Relaxed structures: BeCu2Br4

Films of BeCu2Br4 with (100) faces were cut to different thicknesses. Each has the bulk's composition, and bare surfaces. Indices refer to the conventional cell of the ordered crystal (I-42m). The in-plane lattice was held at the bulk's, and all atoms relaxed.

BeCu2Br4 (I-42m), relaxed in PBEsol:
{"group": "I-42m", "cell": {"a": 5.595, "c": 10.241}, "sites": [["Be", "2a", 0, 0, 0], ["Br", "8i", 0.2326, 0.2326, 0.8846], ["Cu", "4d", 0, 0.5, 0.25]]}

The (100) surface of BeCu2Br4 (I-42m), 5.6 Å film, relaxed in HSE06:
14
Lattice="10.3851 0 0 0 5.7845 0 0 0 18.4001" pbc="T T F"
Br 6.466 1.684 6.445
Br 3.919 4.1 6.445
Be 5.193 2.892 7.655
Cu 7.263 0.319 8.183
Cu 3.122 5.465 8.183
Br 4.049 1.632 9.147
Br 6.336 4.152 9.147
Br 9.242 1.26 9.253
Br 1.143 4.524 9.253
Cu 2.07 2.573 10.217
Cu 8.315 3.212 10.217
Be 0 0 10.745
Br 1.273 1.208 11.955
Br 9.112 4.576 11.955

The (100) surface of BeCu2Br4 (I-42m), 5.6 Å film, relaxed in PBEsol:
14
Lattice="10.2411 0 0 0 5.5949 0 0 0 18.4001" pbc="T T F"
Br 6.406 1.609 6.488
Br 3.835 3.986 6.488
Be 5.121 2.797 7.699
Cu 7.169 0.352 8.276
Cu 3.072 5.243 8.276
Br 9.154 1.268 9.178
Br 4.033 1.529 9.222
Br 6.208 4.066 9.222
Br 1.087 4.326 9.178
Cu 2.048 2.446 10.124
Cu 8.193 3.149 10.124
Be 0 0 10.701
Br 1.285 1.188 11.912
Br 8.956 4.407 11.912

The (100) surface of BeCu2Br4 (I-42m), 5.6 Å film, relaxed in r2SCAN:
14
Lattice="10.372 0 0 0 5.6695 0 0 0 18.4001" pbc="T T F"
Br 6.481 1.641 6.477
Br 3.891 4.029 6.477
Be 5.186 2.835 7.682
Cu 7.257 0.339 8.256
Cu 3.115 5.331 8.256
Br 9.259 1.271 9.19
Br 4.073 1.564 9.21
Br 6.299 4.106 9.21
Br 1.113 4.398 9.19
Cu 2.071 2.496 10.144
Cu 8.301 3.174 10.144
Be 0 0 10.718
Br 1.295 1.194 11.923
Br 9.077 4.476 11.923

The (100) surface of BeCu2Br4 (I-42m), 8.4 Å film, relaxed in HSE06:
21
Lattice="10.3851 0 0 0 5.7845 0 0 0 21.1976" pbc="T T F"
Br 6.45 1.659 6.357
Br 3.935 4.126 6.357
Be 5.193 2.892 7.565
Cu 7.299 0.342 8.103
Cu 3.086 5.443 8.103
Br 3.985 1.651 9.015
Br 6.4 4.134 9.015
Br 9.214 1.301 9.282
Br 1.171 4.483 9.282
Be 0 0 10.599
Cu 2.541 2.892 10.599
Cu 7.844 2.892 10.599
Br 1.171 1.301 11.916
Br 9.214 4.483 11.916
Br 6.4 1.651 12.183
Br 3.985 4.134 12.183
Cu 3.086 0.342 13.095
Cu 7.299 5.443 13.095
Be 5.193 2.892 13.632
Br 3.935 1.659 14.84
Br 6.45 4.126 14.84

The (100) surface of BeCu2Br4 (I-42m), 8.4 Å film, relaxed in PBEsol:
21
Lattice="10.2411 0 0 0 5.5949 0 0 0 21.1976" pbc="T T F"
Br 6.39 1.59 6.43
Br 3.851 4.004 6.43
Be 5.121 2.797 7.643
Cu 7.174 0.414 8.252
Cu 3.067 5.18 8.252
Br 3.964 1.538 9.117
Br 6.277 4.057 9.117
Br 9.101 1.319 9.279
Br 1.14 4.276 9.279
Be 0 0 10.599
Cu 2.543 2.797 10.599
Cu 7.698 2.797 10.599
Br 1.14 1.319 11.918
Br 9.101 4.276 11.918
Br 6.277 1.538 12.08
Br 3.964 4.057 12.08
Cu 3.067 0.414 12.946
Cu 7.174 5.18 12.946
Be 5.121 2.797 13.554
Br 3.851 1.59 14.768
Br 6.39 4.004 14.768

The (100) surface of BeCu2Br4 (I-42m), 8.4 Å film, relaxed in r2SCAN:
21
Lattice="10.372 0 0 0 5.6695 0 0 0 21.1976" pbc="T T F"
Br 6.465 1.619 6.399
Br 3.907 4.051 6.399
Be 5.186 2.835 7.604
Cu 7.274 0.395 8.206
Cu 3.098 5.275 8.206
Br 4.001 1.575 9.083
Br 6.371 4.094 9.083
Br 9.213 1.315 9.275
Br 1.159 4.354 9.275
Be 0 0 10.599
Cu 2.565 2.835 10.599
Cu 7.807 2.835 10.599
Br 1.159 1.315 11.922
Br 9.213 4.354 11.922
Br 6.371 1.575 12.114
Br 4.001 4.094 12.114
Cu 3.098 0.395 12.991
Cu 7.274 5.275 12.991
Be 5.186 2.835 13.594
Br 3.907 1.619 14.798
Br 6.465 4.051 14.798

The (100) surface of BeCu2Br4 (I-42m), 11.2 Å film, relaxed in HSE06:
28
Lattice="10.3851 0 0 0 5.7845 0 0 0 23.9951" pbc="T T F"
Br 6.458 1.662 6.311
Br 3.927 4.122 6.311
Be 5.193 2.892 7.514
Cu 7.306 0.349 8.065
Cu 3.079 5.435 8.065
Br 4.001 1.642 8.968
Br 6.384 4.143 8.968
Br 9.223 1.313 9.231
Br 1.162 4.471 9.231
Cu 2.569 2.905 10.534
Cu 7.816 2.88 10.534
Be 0 0 10.554
Br 1.222 1.279 11.838
Br 9.163 4.506 11.838
Br 6.415 1.614 12.157
Br 3.97 4.171 12.157
Be 5.193 2.892 13.441
Cu 2.623 0.012 13.461
Cu 7.762 5.772 13.461
Br 4.031 1.579 14.764
Br 6.354 4.206 14.764
Br 9.193 1.25 15.027
Br 1.192 4.534 15.027
Cu 2.113 2.543 15.931
Cu 8.272 3.241 15.931
Be 0 0 16.481
Br 1.266 1.23 17.684
Br 9.119 4.554 17.684

The (100) surface of BeCu2Br4 (I-42m), 11.2 Å film, relaxed in PBEsol:
28
Lattice="10.2411 0 0 0 5.5949 0 0 0 23.9951" pbc="T T F"
Br 6.403 1.597 6.458
Br 3.838 3.998 6.458
Be 5.121 2.797 7.659
Cu 7.169 0.436 8.307
Cu 3.072 5.159 8.307
Br 3.994 1.524 9.145
Br 6.247 4.071 9.145
Br 9.141 1.326 9.252
Br 1.1 4.269 9.252
Cu 7.673 2.726 10.528
Cu 2.568 2.869 10.528
Be 0 0 10.613
Br 1.227 1.297 11.862
Br 9.014 4.298 11.862
Br 6.347 1.5 12.133
Br 3.894 4.095 12.133
Be 5.121 2.797 13.382
Cu 2.553 0.071 13.467
Cu 7.688 5.523 13.467
Br 4.02 1.472 14.743
Br 6.221 4.123 14.743
Br 9.115 1.273 14.85
Br 1.126 4.322 14.85
Cu 2.048 2.361 15.688
Cu 8.193 3.233 15.688
Be 0 0 16.336
Br 1.283 1.201 17.537
Br 8.958 4.394 17.537

The (100) surface of BeCu2Br4 (I-42m), 11.2 Å film, relaxed in r2SCAN:
28
Lattice="10.372 0 0 0 5.6695 0 0 0 23.9951" pbc="T T F"
Br 6.476 1.624 6.398
Br 3.896 4.045 6.398
Be 5.186 2.835 7.594
Cu 7.274 0.406 8.221
Cu 3.098 5.264 8.221
Br 4.025 1.565 9.083
Br 6.347 4.105 9.083
Br 9.241 1.324 9.235
Br 1.131 4.346 9.235
Cu 7.783 2.777 10.526
Cu 2.589 2.892 10.526
Be 0 0 10.588
Br 1.234 1.295 11.853
Br 9.138 4.375 11.853
Br 6.42 1.54 12.142
Br 3.952 4.129 12.142
Be 5.186 2.835 13.407
Cu 2.597 0.058 13.469
Cu 7.775 5.612 13.469
Br 4.055 1.511 14.76
Br 6.317 4.158 14.76
Br 9.211 1.27 14.912
Br 1.161 4.399 14.912
Cu 2.088 2.429 15.774
Cu 8.284 3.241 15.774
Be 0 0 16.401
Br 1.29 1.211 17.597
Br 9.082 4.459 17.597

The (100) surface of BeCu2Br4 (I-42m), 14.0 Å film, relaxed in HSE06:
35
Lattice="10.3851 0 0 0 5.7845 0 0 0 26.7926" pbc="T T F"
Br 6.455 1.661 6.263
Br 3.93 4.124 6.263
Be 5.193 2.892 7.467
Cu 7.303 0.346 8.014
Cu 3.082 5.439 8.014
Br 3.998 1.645 8.922
Br 6.387 4.139 8.922
Br 9.219 1.313 9.182
Br 1.166 4.472 9.182
Be 0 0 10.499
Cu 2.572 2.909 10.496
Cu 7.813 2.876 10.496
Br 1.211 1.282 11.789
Br 9.174 4.502 11.789
Br 6.404 1.602 12.104
Br 3.981 4.183 12.104
Cu 2.603 0 13.396
Cu 7.782 0 13.396
Be 5.193 2.892 13.396
Br 3.981 1.602 14.688
Br 6.404 4.183 14.688
Br 9.174 1.282 15.003
Br 1.211 4.502 15.003
Be 0 0 16.293
Cu 2.572 2.876 16.297
Cu 7.813 2.909 16.297
Br 1.166 1.313 17.611
Br 9.219 4.472 17.611
Br 6.387 1.645 17.871
Br 3.998 4.139 17.871
Cu 3.082 0.346 18.778
Cu 7.303 5.439 18.778
Be 5.193 2.892 19.325
Br 3.93 1.661 20.529
Br 6.455 4.124 20.529

The (100) surface of BeCu2Br4 (I-42m), 14.0 Å film, relaxed in PBEsol:
35
Lattice="10.2411 0 0 0 5.5949 0 0 0 26.7926" pbc="T T F"
Br 6.399 1.595 6.446
Br 3.842 4 6.446
Be 5.121 2.797 7.652
Cu 7.172 0.429 8.287
Cu 3.069 5.166 8.287
Br 3.984 1.528 9.133
Br 6.257 4.066 9.133
Br 9.13 1.325 9.259
Br 1.111 4.27 9.259
Cu 7.681 2.744 10.547
Cu 2.56 2.851 10.547
Be 0 0 10.609
Br 1.206 1.298 11.876
Br 9.035 4.297 11.876
Br 6.31 1.496 12.099
Br 3.931 4.099 12.099
Cu 2.555 0 13.396
Cu 7.686 0 13.396
Be 5.121 2.797 13.396
Br 3.931 1.496 14.694
Br 6.31 4.099 14.694
Br 9.035 1.298 14.916
Br 1.206 4.297 14.916
Be 0 0 16.183
Cu 2.56 2.744 16.246
Cu 7.681 2.851 16.246
Br 1.111 1.325 17.534
Br 9.13 4.27 17.534
Br 6.257 1.528 17.659
Br 3.984 4.066 17.659
Cu 3.069 0.429 18.506
Cu 7.172 5.166 18.506
Be 5.121 2.797 19.141
Br 3.842 1.595 20.346
Br 6.399 4 20.346

The (100) surface of BeCu2Br4 (I-42m), 14.0 Å film, relaxed in r2SCAN:
35
Lattice="10.372 0 0 0 5.6695 0 0 0 26.7926" pbc="T T F"
Br 6.471 1.622 6.374
Br 3.901 4.048 6.374
Be 5.186 2.835 7.573
Cu 7.275 0.401 8.191
Cu 3.097 5.268 8.191
Br 4.017 1.568 9.058
Br 6.355 4.101 9.058
Br 9.232 1.322 9.221
Br 1.14 4.347 9.221
Cu 7.788 2.788 10.524
Cu 2.584 2.881 10.524
Be 0 0 10.566
Br 1.216 1.297 11.845
Br 9.156 4.373 11.845
Br 6.394 1.532 12.098
Br 3.979 4.137 12.098
Cu 2.587 0 13.396
Cu 7.785 0 13.396
Be 5.186 2.835 13.396
Br 3.979 1.532 14.695
Br 6.394 4.137 14.695
Br 9.156 1.297 14.947
Br 1.216 4.373 14.947
Be 0 0 16.227
Cu 2.584 2.788 16.269
Cu 7.788 2.881 16.269
Br 1.14 1.322 17.572
Br 9.232 4.347 17.572
Br 6.355 1.568 17.734
Br 4.017 4.101 17.734
Cu 3.097 0.401 18.601
Cu 7.275 5.268 18.601
Be 5.186 2.835 19.22
Br 3.901 1.622 20.419
Br 6.471 4.048 20.419
